Relaxed structures from a DFT study of the reaction O-Hf(MeCp)2(OMe)* + H2O → O-Hf(MeCp)2(OH)* + MeOH (co-reactant's ligand exchange; following O-H* + Hf(MeCp)2Me(OMe) → O-Hf(MeCp)2(OMe)* + CH4; the grafted Hf is bonded to one O of the surface) on α-cristobalite SiO2(101) with 4.9 single silanols per nm²

They can include metastable forms and reference structures, such as a clean host or a free molecule. Learned potentials proposed many of the starting structures, and made any amorphous part.

A slab (C13H34HfO66Si32), relaxed in r2SCAN+rVV10 with the first 40 atoms held:
146
Lattice="12.8567 0 0 -2.0524 12.6918 0 0 0 27.5" pbc="T T F"
H 7.08 2.814 6
H 3.353 5.987 6
H -0.375 9.16 6
H 8.755 12.333 6
H 1.73 0.184 6.474
H 10.859 3.357 6.474
H 7.132 6.53 6.474
H 3.405 9.703 6.474
O 5.86 1.102 7.332
O 2.133 4.275 7.332
O 11.262 7.448 7.332
O 7.535 10.621 7.332
Si 6.589 2.542 7.355
Si 2.862 5.715 7.355
Si -0.866 8.888 7.355
Si 8.264 12.061 7.355
Si 2.254 0.295 7.843
O 9.267 0.518 7.773
Si 11.383 3.467 7.843
O 5.539 3.691 7.773
Si 7.656 6.64 7.843
O 1.812 6.864 7.773
Si 3.929 9.813 7.843
O 10.941 10.037 7.773
O 0 2.816 7.898
O 9.129 5.989 7.898
O 5.402 9.162 7.898
O 1.675 12.335 7.898
Si 5.232 0.017 8.345
O 2.383 1.84 8.29
Si 1.505 3.19 8.345
O 11.512 5.013 8.29
Si 10.634 6.363 8.345
O 7.785 8.186 8.29
Si 6.907 9.536 8.345
O 4.058 11.358 8.29
O 7.806 2.577 8.414
O 4.078 5.75 8.414
O 0.351 8.923 8.414
O 9.481 12.096 8.414
Si 9.108 1.722 8.841
Si 5.38 4.891 8.844
O 10.407 2.68 8.862
O 6.678 5.851 8.863
Si 1.65 8.066 8.859
O 2.954 9.019 8.863
Si 10.775 11.238 8.85
O -0.773 12.187 8.866
O 5.28 0.619 9.841
O 1.535 3.802 9.838
O 10.677 7.006 9.82
O 6.876 10.191 9.83
O 8.93 1.139 10.331
O 5.218 4.263 10.322
O 10.52 10.675 10.342
O 1.458 7.512 10.366
O 0.086 2.102 11.235
O 9.188 5.336 11.196
Si 4.618 0.383 11.291
Si 0.875 3.518 11.279
Si 9.999 6.736 11.25
O 5.453 8.546 11.265
Si 6.246 9.959 11.301
O 1.766 11.664 11.283
O 3.591 1.602 11.574
O -0.146 4.722 11.621
O 8.98 7.935 11.592
Si 5.687 4.51 11.849
O 5.272 11.156 11.762
Si 9.414 1.376 11.851
Si 1.926 7.687 11.911
Si 11.057 10.826 11.86
O -0.332 10.181 11.965
O 10.863 0.712 12.116
O 5.799 6.085 12.148
O 3.402 7.075 12.131
O 9.578 2.945 12.209
O 7.155 3.899 12.159
Si 8.708 4.296 12.347
O -1.668 12.379 12.3
Si 12.411 1.071 12.375
O 2.016 3.499 12.426
O 11.15 6.719 12.385
Si 4.954 7.448 12.353
O 2.013 9.237 12.359
O 7.457 9.93 12.38
Si 1.174 10.617 12.374
O 5.741 0.406 12.452
Si -0.383 5.86 12.748
Si 8.758 9.051 12.739
O 8.327 0.694 12.81
Si 3.388 2.698 12.755
O 4.633 3.741 12.802
O 0.884 6.857 12.835
O 10.039 10.032 12.841
Si 5.05 12.317 12.889
O -0.251 1.773 13.837
O 8.949 4.977 13.812
O 5.197 8.014 13.851
O 1.251 11.248 13.863
H 1.221 12.205 13.981
H 9.866 4.961 14.123
H 6.117 8.194 14.083
O 3.228 1.947 14.18
O -0.75 5.148 14.17
O 8.406 8.322 14.159
H 7.881 11.557 14.165
H 0.601 1.636 14.265
H -0.377 4.272 14.324
H 8.705 7.411 14.264
O 4.949 11.793 14.387
H 6.095 2.585 14.502
H 4.06 2.022 14.728
H 9.393 1.34 15.032
H 3.61 9.468 15.226
C 7.827 11.862 15.198
O 5.574 2.354 15.278
C 9.587 0.48 15.654
H 6.081 1.664 15.768
H 5.938 8.58 16.225
C 4.016 9.716 16.194
H 8.206 9.976 16.305
C 7.979 11.031 16.325
Hf 5.571 11.696 16.292
H 1.435 10.679 16.372
H 2.195 12.25 16.537
C 5.266 9.278 16.698
O 6.702 0.642 16.955
C 2.102 11.264 17.001
C 9.602 0.477 17.067
C 3.425 10.581 17.137
C 7.789 11.84 17.482
H 8.647 2.327 17.572
C 9.438 1.674 17.941
H 5.844 2.222 17.941
H 10.365 2.253 17.959
C 5.439 9.853 17.981
H 1.634 11.399 17.978
C 6.114 1.176 18.115
C 4.32 10.668 18.242
H 5.206 0.629 18.391
H 7.867 11.514 18.508
H 6.277 9.691 18.639
H 6.806 1.139 18.962
H 9.206 1.394 18.969
H 4.157 11.25 19.137

A slab (C13H34HfO66Si32), relaxed in r2SCAN+rVV10 with the first 40 atoms held:
146
Lattice="12.8567 0 0 -2.0524 12.6918 0 0 0 27.5" pbc="T T F"
H 7.08 2.814 6
H 3.353 5.987 6
H -0.375 9.16 6
H 8.755 12.333 6
H 1.73 0.184 6.474
H 10.859 3.357 6.474
H 7.132 6.53 6.474
H 3.405 9.703 6.474
O 5.86 1.102 7.332
O 2.133 4.275 7.332
O 11.262 7.448 7.332
O 7.535 10.621 7.332
Si 6.589 2.542 7.355
Si 2.862 5.715 7.355
Si -0.866 8.888 7.355
Si 8.264 12.061 7.355
Si 2.254 0.295 7.843
O 9.267 0.518 7.773
Si 11.383 3.467 7.843
O 5.539 3.691 7.773
Si 7.656 6.64 7.843
O 1.812 6.864 7.773
Si 3.929 9.813 7.843
O 10.941 10.037 7.773
O 0 2.816 7.898
O 9.129 5.989 7.898
O 5.402 9.162 7.898
O 1.675 12.335 7.898
Si 5.232 0.017 8.345
O 2.383 1.84 8.29
Si 1.505 3.19 8.345
O 11.512 5.013 8.29
Si 10.634 6.363 8.345
O 7.785 8.186 8.29
Si 6.907 9.536 8.345
O 4.058 11.358 8.29
O 7.806 2.577 8.414
O 4.078 5.75 8.414
O 0.351 8.923 8.414
O 9.481 12.096 8.414
Si 9.114 1.725 8.841
Si 1.649 8.061 8.849
Si 10.774 11.237 8.844
O 10.41 2.684 8.861
Si 5.376 4.89 8.853
O 6.678 5.847 8.862
O 2.948 9.024 8.867
O -0.772 12.183 8.869
O 1.551 3.857 9.809
O 10.74 7.021 9.806
O 6.848 10.172 9.85
O 5.215 0.59 9.853
O 8.994 1.155 10.343
O 5.202 4.287 10.342
O 1.465 7.445 10.331
O 10.501 10.656 10.323
O 9.282 5.309 11.126
Si 10.069 6.719 11.229
O 0.353 2.065 11.268
Si 0.985 3.555 11.281
Si 4.704 0.428 11.375
O 5.51 8.54 11.381
Si 6.32 9.943 11.372
O 9.036 7.905 11.554
O 1.892 11.7 11.577
O 3.677 1.626 11.711
O -0.13 4.663 11.66
Si 9.579 1.39 11.833
Si 5.761 4.494 11.85
O -0.253 10.106 11.777
Si -1.731 10.762 11.806
Si 1.995 7.595 11.851
O 5.364 11.122 11.936
O 7.242 3.865 12.017
O 3.471 6.979 12.034
O 11.053 0.774 12.051
O 9.678 2.957 12.226
O 5.905 6.065 12.189
Si 8.773 4.292 12.281
O 2.107 9.154 12.261
O -1.55 12.3 12.266
O 5.968 0.547 12.361
Si 12.611 1.037 12.37
O 2.177 3.692 12.356
O 11.213 6.701 12.371
Si 4.994 7.386 12.393
O 7.588 9.906 12.379
Si 1.204 10.482 12.362
Si 8.862 8.987 12.744
O 8.586 0.627 12.824
Si 3.445 2.793 12.82
Si -0.336 5.835 12.76
O 0.955 6.81 12.815
O 10.171 9.948 12.829
O 4.765 3.74 12.875
Si 5.195 12.411 12.926
O 8.934 5.05 13.721
O -0.046 1.671 13.858
O 5.092 7.879 13.937
O 1.052 10.91 13.938
H 8.785 7.247 14.122
O 8.58 8.192 14.131
H 0.875 1.729 14.164
H 9.748 4.867 14.208
O -0.687 5.193 14.215
H 8.217 11.623 14.188
O 3.024 2.188 14.251
H 7.401 2.45 14.343
H 5.953 7.778 14.355
H -0.208 4.401 14.475
H 0.712 10.231 14.526
O 4.973 12.163 14.489
H 3.602 1.474 14.657
H 1.869 12.146 14.831
H 10.007 1.996 14.918
H 6.366 9.813 14.92
H 5.322 0.041 15.026
O 4.383 0.209 15.237
C 7.948 11.359 15.2
C 7.826 2.303 15.325
C 9.193 2.064 15.624
C 6.979 10.394 15.59
H 5.216 2.941 15.704
Hf 6.024 12.619 16.204
H 11.269 0.021 16.404
C 8.465 11.94 16.37
C 7.089 2.326 16.528
C 5.639 2.656 16.667
C 9.299 1.943 17.032
C 6.9 10.371 16.994
H 5.049 1.824 17.05
H 5.512 3.5 17.349
H 5.127 9.206 17.278
O 4.61 12.092 17.399
C 7.792 11.366 17.479
H 10.206 1.773 17.59
C 8.008 2.078 17.581
C 6.037 9.474 17.815
H 2.649 12.221 17.947
H 6.571 8.551 18.058
C 3.65 12.243 18.391
H 7.955 11.607 18.52
H 7.758 2.018 18.631
H 5.75 9.951 18.752
H 5.819 0.504 18.924
H 3.722 11.432 19.125

A slab (C13H34HfO66Si32), relaxed in r2SCAN+rVV10 with the first 40 atoms held:
146
Lattice="12.8567 0 0 -2.0524 12.6918 0 0 0 27.5" pbc="T T F"
H 7.08 2.814 6
H 3.353 5.987 6
H -0.375 9.16 6
H 8.755 12.333 6
H 1.73 0.184 6.474
H 10.859 3.357 6.474
H 7.132 6.53 6.474
H 3.405 9.703 6.474
O 5.86 1.102 7.332
O 2.133 4.275 7.332
O 11.262 7.448 7.332
O 7.535 10.621 7.332
Si 6.589 2.542 7.355
Si 2.862 5.715 7.355
Si -0.866 8.888 7.355
Si 8.264 12.061 7.355
Si 2.254 0.294 7.843
O 9.266 0.518 7.774
Si 11.383 3.467 7.843
O 5.539 3.691 7.774
Si 7.656 6.64 7.843
O 1.812 6.864 7.774
Si 3.929 9.813 7.843
O 10.942 10.037 7.774
O 0 2.816 7.898
O 9.129 5.989 7.898
O 5.402 9.162 7.898
O 1.675 12.335 7.898
Si 5.232 0.017 8.345
O 2.383 1.84 8.29
Si 1.505 3.19 8.345
O 11.512 5.013 8.29
Si 10.634 6.363 8.345
O 7.785 8.186 8.29
Si 6.907 9.536 8.345
O 4.058 11.358 8.29
O 7.806 2.577 8.414
O 4.078 5.75 8.414
O 0.351 8.923 8.414
O 9.48 12.096 8.414
Si 9.115 1.725 8.838
Si 1.643 8.061 8.85
Si 10.777 11.238 8.846
O 10.409 2.685 8.863
Si 5.376 4.889 8.853
O 6.677 5.847 8.865
O 2.952 9.015 8.867
O -0.772 12.188 8.865
O 1.55 3.889 9.787
O 10.685 7.011 9.819
O 6.896 10.155 9.849
O 5.242 0.581 9.873
O 8.987 1.137 10.332
O 5.202 4.276 10.341
O 1.401 7.456 10.325
O 10.535 10.665 10.331
O 0.306 2.075 11.177
Si 0.95 3.557 11.235
O 9.261 5.321 11.211
Si 10.058 6.729 11.272
O 5.545 8.491 11.335
Si 4.706 0.349 11.382
Si 6.346 9.899 11.351
O 1.917 11.611 11.496
O -0.164 4.654 11.626
O 9.044 7.918 11.655
Si 9.565 1.365 11.823
O 3.682 1.538 11.783
Si 1.963 7.575 11.835
O -0.243 10.109 11.833
Si -1.694 10.805 11.816
O 5.352 11.077 11.834
Si 5.739 4.464 11.858
O 3.443 6.923 11.896
O 11.042 0.759 12.046
O 7.218 3.842 12.051
O 9.651 2.928 12.217
O 5.855 6.03 12.231
O -1.511 12.357 12.233
Si 12.602 1.064 12.319
O 2.157 3.666 12.294
Si 8.751 4.263 12.327
Si 4.942 7.36 12.31
O 2.099 9.111 12.298
O 11.234 6.707 12.381
O 7.562 9.895 12.416
Si 1.223 10.471 12.426
O 5.925 0.416 12.466
O 8.556 0.587 12.793
Si 3.402 2.773 12.803
Si -0.338 5.804 12.756
O 0.977 6.745 12.82
Si 8.894 9.058 12.797
O 10.154 10.065 12.837
O 4.731 3.701 12.868
Si 5.229 12.293 12.899
O -0.044 1.768 13.776
O 8.884 4.928 13.81
O 5.007 7.982 13.808
O 1.071 10.898 13.963
H 0.877 1.815 14.089
H 9.778 4.967 14.175
O -0.688 5.103 14.184
H 5.132 0.366 14.266
O 2.903 2.259 14.254
H -0.396 4.191 14.295
H 8.451 7.495 14.324
O 8.77 8.4 14.272
H 1.56 11.646 14.366
O 5.101 11.883 14.442
H 4.653 7.465 14.534
H 3.451 1.551 14.674
H 7.949 2.116 14.666
H 10.201 0.644 14.864
O 4.451 0.3 14.955
H 6.305 9.374 14.991
H 3.492 9.519 15.309
C 8.381 1.735 15.578
C 9.568 0.957 15.681
H 4.969 0.11 15.79
C 6.23 9.699 16.015
C 3.677 9.28 16.357
Hf 5.684 12.099 16.356
H 5.861 2.613 16.473
H 3.542 8.201 16.484
H 8.304 10.358 16.455
C 5.043 9.713 16.788
C 7.281 10.252 16.782
C 7.86 1.939 16.869
C 9.775 0.675 17.046
H 2.905 9.766 16.953
O 3.848 12.523 17.036
C 6.659 2.757 17.204
H 6.92 3.818 17.201
H 10.595 0.109 17.456
C 8.701 1.244 17.778
H 4.287 0.557 18.077
C 5.385 10.258 18.055
C 6.754 10.592 18.055
H 6.268 2.514 18.191
C 3.095 12.585 18.217
H 2.72 11.595 18.501
H 8.566 1.201 18.85
H 4.698 10.411 18.875
H 7.298 11.034 18.875
H 5.744 0.283 19.049

A slab (C13H34HfO66Si32), relaxed in r2SCAN+rVV10 with the first 40 atoms held:
146
Lattice="12.8567 0 0 -2.0524 12.6918 0 0 0 27.5" pbc="T T F"
H 7.08 2.814 6
H 3.353 5.987 6
H -0.375 9.16 6
H 8.755 12.333 6
H 1.73 0.184 6.474
H 10.859 3.357 6.474
H 7.132 6.53 6.474
H 3.405 9.703 6.474
O 5.86 1.102 7.332
O 2.133 4.275 7.332
O 11.262 7.448 7.332
O 7.535 10.621 7.332
Si 6.589 2.542 7.355
Si 2.862 5.715 7.355
Si -0.866 8.888 7.355
Si 8.264 12.061 7.355
Si 2.254 0.295 7.843
O 9.267 0.518 7.773
Si 11.383 3.467 7.843
O 5.539 3.691 7.773
Si 7.656 6.64 7.843
O 1.812 6.864 7.773
Si 3.929 9.813 7.843
O 10.941 10.037 7.773
O 0 2.816 7.898
O 9.129 5.989 7.898
O 5.402 9.162 7.898
O 1.675 12.335 7.898
Si 5.232 0.017 8.345
O 2.383 1.84 8.29
Si 1.505 3.19 8.345
O 11.512 5.013 8.29
Si 10.634 6.363 8.345
O 7.785 8.186 8.29
Si 6.907 9.536 8.345
O 4.058 11.358 8.29
O 7.806 2.577 8.414
O 4.078 5.75 8.414
O 0.351 8.923 8.414
O 9.481 12.096 8.414
Si 9.108 1.72 8.84
Si 5.373 4.89 8.842
O 10.404 2.684 8.864
O 6.682 5.84 8.868
Si 1.656 8.066 8.857
O 2.953 9.026 8.862
Si 10.777 11.237 8.851
O -0.774 12.19 8.864
O 5.28 0.658 9.819
O 1.543 3.843 9.822
O 6.893 10.204 9.818
O 10.624 6.951 9.85
O 8.953 1.114 10.325
O 5.135 4.275 10.314
O 10.556 10.658 10.341
O 1.524 7.497 10.365
O 0.162 2.15 11.241
Si 4.663 0.4 11.281
Si 0.934 3.57 11.287
O 5.645 8.479 11.307
Si 6.331 9.946 11.31
O 1.865 11.661 11.294
Si 10.075 6.79 11.358
O 9.274 5.391 11.513
O 3.622 1.587 11.616
O -0.088 4.754 11.688
O 9.083 8.005 11.71
Si 9.49 1.311 11.832
Si 5.723 4.445 11.806
Si -1.711 10.844 11.839
O 5.263 11.078 11.75
O 7.189 3.765 11.898
Si 2.064 7.702 11.885
O -0.248 10.174 11.924
O 10.963 0.698 12.06
O 3.542 7.093 12.108
O 9.602 2.877 12.224
O 5.9 5.999 12.183
O -1.541 12.411 12.204
Si 12.506 1.073 12.34
O 2.144 9.259 12.295
O 5.844 0.466 12.38
O 2.113 3.575 12.395
Si 8.673 4.184 12.382
O 11.325 6.835 12.382
Si 5.103 7.394 12.383
O 7.558 10.042 12.352
Si 1.247 10.604 12.359
O 8.454 0.553 12.799
Si 3.428 2.71 12.763
O 4.729 3.679 12.833
Si -0.246 5.94 12.78
O 1.049 6.894 12.85
Si 8.833 9.168 12.82
Si 5.094 12.285 12.824
O 10.144 10.12 12.878
O -0.178 1.72 13.83
O 1.163 11.232 13.842
O 5.353 7.935 13.892
O 8.648 4.642 13.956
H 6.283 8.043 14.146
H 0.725 1.707 14.175
O 3.111 2.038 14.203
H 6.804 2.29 14.292
H -0.526 4.366 14.349
O -0.511 5.324 14.266
O 8.423 8.56 14.256
H 1.89 11.675 14.306
O 4.846 11.8 14.325
H 3.75 1.428 14.618
H 8.316 3.977 14.575
H 9.04 7.923 14.706
H 3.208 9.248 14.849
H 9.457 5.921 14.91
H 9.092 1.065 15.065
H 10.823 6.518 15.197
C 7.106 2.069 15.309
O 9.884 6.665 15.371
H 4.714 3.394 15.534
C 8.307 1.413 15.718
O 4.521 0.101 15.798
H 5.783 9.64 15.756
C 2.89 9.256 15.891
H 1.873 9.643 15.94
H 2.502 0.444 16.04
H 2.868 8.215 16.226
Hf 4.431 12.446 16.153
C 6.335 2.348 16.464
C 5.074 3.138 16.527
C 5.239 10.101 16.565
C 1.278 12.643 16.554
C 3.836 10.046 16.733
H 1.016 11.588 16.672
H 4.277 2.607 17.05
C 8.258 1.263 17.113
H 5.254 4.071 17.067
H 3.435 0.4 17.548
C 7.025 1.801 17.571
C 5.789 10.922 17.573
H 9.022 0.818 17.729
H 6.838 11.138 17.703
C 3.527 10.839 17.873
H 2.54 10.993 18.281
C 4.725 11.375 18.394
H 6.702 1.861 18.6
H 4.814 12.011 19.261

A slab (C12H30HfO65Si32), relaxed in r2SCAN+rVV10 with the first 40 atoms held:
140
Lattice="12.8567 0 0 -2.0524 12.6918 0 0 0 27.5" pbc="T T F"
H 7.08 2.814 6
H 3.353 5.987 6
H -0.375 9.16 6
H 8.755 12.333 6
H 1.73 0.184 6.474
H 10.859 3.357 6.474
H 7.132 6.53 6.474
H 3.405 9.703 6.474
O 5.86 1.102 7.332
O 2.133 4.275 7.332
O 11.262 7.448 7.332
O 7.535 10.621 7.332
Si 6.589 2.542 7.355
Si 2.862 5.715 7.355
Si -0.866 8.888 7.355
Si 8.264 12.061 7.355
Si 2.254 0.295 7.843
O 9.267 0.518 7.773
Si 11.383 3.467 7.843
O 5.539 3.691 7.773
Si 7.656 6.64 7.843
O 1.812 6.864 7.773
Si 3.929 9.813 7.843
O 10.941 10.037 7.773
O 0 2.816 7.898
O 9.129 5.989 7.898
O 5.402 9.162 7.898
O 1.675 12.335 7.898
Si 5.232 0.017 8.345
O 2.383 1.84 8.29
Si 1.505 3.19 8.345
O 11.512 5.013 8.29
Si 10.634 6.363 8.345
O 7.785 8.186 8.29
Si 6.907 9.536 8.345
O 4.058 11.358 8.29
O 7.806 2.577 8.414
O 4.078 5.75 8.414
O 0.351 8.923 8.414
O 9.481 12.096 8.414
Si 9.111 1.722 8.846
Si 10.771 11.24 8.841
O 10.409 2.682 8.862
Si 5.378 4.889 8.855
O 6.679 5.847 8.864
Si 1.65 8.066 8.858
O 2.954 9.02 8.865
O -0.771 12.182 8.87
O 5.251 0.633 9.834
O 1.547 3.83 9.823
O 10.682 7.009 9.82
O 6.902 10.163 9.835
O 8.977 1.138 10.344
O 5.199 4.288 10.346
O 10.464 10.682 10.324
O 1.464 7.521 10.371
O 0.252 2.044 11.236
O 9.259 5.283 11.185
Si 4.676 0.361 11.316
Si 0.943 3.511 11.279
Si 10.032 6.703 11.257
O 5.559 8.479 11.328
Si 6.314 9.913 11.32
O 1.886 11.605 11.323
O 8.996 7.878 11.632
O 3.614 1.522 11.687
O -0.138 4.651 11.655
O 5.307 11.096 11.74
O -0.299 10.129 11.763
Si 11.081 10.773 11.807
Si 9.506 1.34 11.86
Si 5.714 4.468 11.873
Si 1.956 7.65 11.912
O 10.984 0.726 12.095
O 7.2 3.864 12.079
O 3.441 7.059 12.093
O 9.615 2.905 12.255
Si 8.741 4.259 12.334
O 5.813 6.029 12.259
Si 1.163 10.549 12.309
O -1.582 12.307 12.314
O 5.876 0.435 12.384
Si 12.538 1.036 12.375
O 2.117 3.567 12.384
O 11.201 6.695 12.375
Si 4.985 7.409 12.405
O 2.021 9.193 12.414
O 7.539 9.937 12.381
O 8.478 0.57 12.818
Si 3.411 2.683 12.806
O 4.713 3.651 12.849
Si -0.353 5.818 12.759
O 0.933 6.793 12.829
Si 8.807 9.021 12.763
O 10.128 9.962 12.831
Si 5.134 12.278 12.846
O -0.089 1.714 13.84
O 8.93 4.974 13.79
O 0.999 11.212 13.802
H 0.277 11.852 13.84
O 5.119 7.994 13.911
H 0.832 1.779 14.138
O 3.023 2.048 14.238
H 9.818 4.909 14.168
O -0.722 5.147 14.198
H 6.012 8.185 14.22
O 8.463 8.327 14.194
H 8.717 7.402 14.297
O 4.942 11.734 14.327
H -0.333 4.287 14.391
H 6.894 2.398 14.536
H 3.663 1.453 14.731
H 1.996 12.233 15.071
H 9.06 0.954 15.207
H 3.315 9.444 15.392
O 4.527 0.289 15.462
C 7.127 2.014 15.52
H 4.72 3.283 15.777
C 8.274 1.263 15.877
Hf 4.288 12.378 16.1
H 0.9 10.351 16.173
H 5.826 9.671 16.285
C 3.613 9.951 16.298
C 6.322 2.184 16.674
C 5.071 2.991 16.765
C 4.947 10.066 16.77
C 1.27 10.687 17.141
C 8.166 0.932 17.243
C 2.76 10.626 17.199
H 4.266 2.446 17.26
H 5.257 3.905 17.335
H 0.901 11.698 17.32
C 6.953 1.489 17.732
H 8.89 0.373 17.815
H 0.84 10.035 17.906
C 4.923 10.827 17.956
C 3.577 11.202 18.205
H 5.775 11.081 18.567
H 6.59 1.427 18.748
H 3.223 11.783 19.044

A slab (C12H30HfO65Si32), relaxed in r2SCAN+rVV10 with the first 40 atoms held:
140
Lattice="12.8567 0 0 -2.0524 12.6918 0 0 0 27.5" pbc="T T F"
H 7.08 2.814 6
H 3.353 5.987 6
H -0.375 9.16 6
H 8.755 12.333 6
H 1.73 0.184 6.474
H 10.859 3.357 6.474
H 7.132 6.53 6.474
H 3.405 9.703 6.474
O 5.86 1.102 7.332
O 2.133 4.275 7.332
O 11.262 7.448 7.332
O 7.535 10.621 7.332
Si 6.589 2.542 7.355
Si 2.862 5.715 7.355
Si -0.866 8.888 7.355
Si 8.264 12.061 7.355
Si 2.254 0.295 7.843
O 9.267 0.518 7.773
Si 11.383 3.467 7.843
O 5.539 3.691 7.773
Si 7.656 6.64 7.843
O 1.812 6.864 7.773
Si 3.929 9.813 7.843
O 10.941 10.037 7.773
O 0 2.816 7.898
O 9.129 5.989 7.898
O 5.402 9.162 7.898
O 1.675 12.335 7.898
Si 5.232 0.017 8.345
O 2.383 1.84 8.29
Si 1.505 3.19 8.345
O 11.512 5.013 8.29
Si 10.634 6.363 8.345
O 7.785 8.186 8.29
Si 6.907 9.536 8.345
O 4.058 11.358 8.29
O 7.806 2.577 8.414
O 4.078 5.75 8.414
O 0.351 8.923 8.414
O 9.481 12.096 8.414
Si 9.11 1.722 8.845
Si 10.776 11.237 8.849
O 10.408 2.681 8.862
Si 5.378 4.89 8.852
O 6.679 5.848 8.863
Si 1.65 8.064 8.854
O 2.952 9.021 8.864
O -0.774 12.187 8.867
O 5.244 0.644 9.831
O 1.542 3.837 9.82
O 10.672 7.012 9.819
O 6.888 10.173 9.833
O 8.958 1.145 10.343
O 5.204 4.291 10.344
O 10.53 10.657 10.335
O 1.463 7.482 10.35
O 0.156 2.127 11.237
O 9.202 5.348 11.208
Si 4.622 0.416 11.3
Si 0.898 3.567 11.267
Si 10.001 6.755 11.256
O 5.481 8.538 11.318
Si 6.266 9.954 11.308
O 1.807 11.681 11.335
O 3.596 1.617 11.643
O -0.153 4.746 11.61
O 8.985 7.956 11.605
O 5.272 11.16 11.707
Si 11.08 10.824 11.848
Si 9.462 1.379 11.862
Si 5.696 4.515 11.87
Si 1.945 7.672 11.886
O -0.311 10.168 11.956
O 10.927 0.76 12.132
O 7.169 3.898 12.127
O 3.416 7.051 12.117
O 9.581 2.949 12.229
O 5.815 6.084 12.212
O -1.626 12.382 12.248
Si 8.712 4.303 12.349
O 2.057 9.23 12.288
O 5.802 0.476 12.4
Si 12.486 1.087 12.369
O 2.058 3.612 12.391
O 11.158 6.746 12.387
Si 4.955 7.442 12.393
O 7.472 9.968 12.388
Si 1.192 10.594 12.371
Si -0.378 5.882 12.743
O 8.407 0.633 12.818
Si 3.376 2.754 12.781
O 4.662 3.74 12.846
O 0.896 6.873 12.83
Si 8.769 9.081 12.751
O 10.061 10.051 12.843
Si 5.077 12.326 12.821
O -0.124 1.753 13.839
O 8.93 4.99 13.815
O 5.125 8.011 13.905
O 1.16 11.177 13.876
H 0.796 1.74 14.145
O 3.022 2.105 14.22
H 9.835 4.949 14.155
O -0.73 5.168 14.168
H 6.033 8.183 14.186
O 8.421 8.358 14.171
H 1.827 11.798 14.213
H -0.346 4.298 14.324
H 8.718 7.447 14.277
O 4.859 11.763 14.299
H 6.929 2.366 14.529
H 3.641 1.489 14.677
H 9.079 0.886 15.17
H 3.376 9.409 15.388
C 7.164 1.973 15.509
O 4.467 0.262 15.588
H 4.717 3.197 15.813
C 8.307 1.206 15.852
H 1.66 12.562 16.039
Hf 4.297 12.351 16.109
H 5.891 9.692 16.24
H 0.944 10.519 16.17
C 3.676 9.911 16.297
C 6.386 2.166 16.677
C 5.011 10.059 16.746
C 5.159 3.004 16.789
C 8.219 0.884 17.218
H 5.41 3.97 17.235
C 1.33 10.563 17.19
C 2.822 10.558 17.219
H 4.4 2.535 17.418
C 7.019 1.459 17.725
H 0.944 9.687 17.716
H 0.917 11.439 17.699
H 8.946 0.321 17.781
C 4.99 10.814 17.938
C 3.639 11.143 18.219
H 5.844 11.08 18.539
H 6.672 1.408 18.747
H 3.283 11.708 19.069
